Relaxed crystal structures

WMo3Se8 (P-6m2), relaxed in r2SCAN+D4:
{"group": "P-6m2", "cell": {"a": 3.333, "c": 26.271}, "sites": [["W", "1a", 0, 0, 0], ["Mo", "1b", 0, 0, 0.5], ["Mo", "2h", "1/3", "2/3", 0.2502], ["Se", "2g", 0, 0, 0.1874], ["Se", "2g", 0, 0, 0.3129], ["Se", "2h", "1/3", "2/3", 0.0629], ["Se", "2h", "1/3", "2/3", 0.4373]]}

BiGeTe3 (P-31m), relaxed in optB86b-vdW:
{"group": "P-31m", "cell": {"a": 7.387, "c": 7.135}, "sites": [["Bi", "2c", "1/3", "2/3", 0], ["Ge", "2e", 0, 0, 0.1706], ["Te", "6k", 0.3377, 0, 0.2846]]}

AsTeSe2 (P1), relaxed in r2SCAN+D4:
{"group": "P1", "cell": {"a": 4.854, "b": 6.347, "c": 9.752, "alpha": 86.72, "beta": 101.33, "gamma": 114.04}, "sites": [["As", "1a", 0, 0, 0], ["As", "1a", 0.359, 0.4823, 0.7986], ["Te", "1a", 0.2044, 0.0997, 0.3823], ["Te", "1a", 0.2101, 0.5241, 0.4132], ["Se", "1a", -0.0667, 0.4686, 0.6173], ["Se", "1a", 0.0863, 0.4035, -0.0093], ["Se", "1a", 0.5558, 0.8954, 0.8138], ["Se", "1a", 0.7323, 0.9055, 0.1939]]}

AsTeSe2 (C2/c), relaxed in r2SCAN+D4:
{"group": "C2/c", "cell": {"a": 21.021, "b": 5.458, "c": 12.813, "beta": 135.66}, "sites": [["As", "8f", 0.7703, 0.8609, 0.1733], ["Se", "8f", 0.6823, 0.2324, 0.0996], ["Se", "8f", 0.9043, 0.0873, 0.2834], ["Te", "8f", 1.01, 0.7275, 0.3682]]}

AsSe3 (C2/c), no spin, relaxed in r2SCAN+D4:
{"group": "C2/c", "cell": {"a": 20.376, "b": 5.063, "c": 12.488, "beta": 131.8}, "sites": [["As", "8f", 0.7843, 0.8367, 0.185], ["Se", "8f", 0.6798, 0.1905, 0.0977], ["Se", "8f", 0.9091, 0.1234, 0.2995], ["Se", "8f", 1.0091, 0.796, 0.3532]]}

BiSiTe3 (R-3), no spin, relaxed in r2SCAN+D4:
{"group": "R-3", "cell": {"a": 7.31, "c": 22.032}, "sites": [["Bi", "6c", 0, 0, 0.333], ["Si", "6c", 0, 0, 0.0525], ["Te", "18f", 0.3248, -0.0017, 0.0902]]}
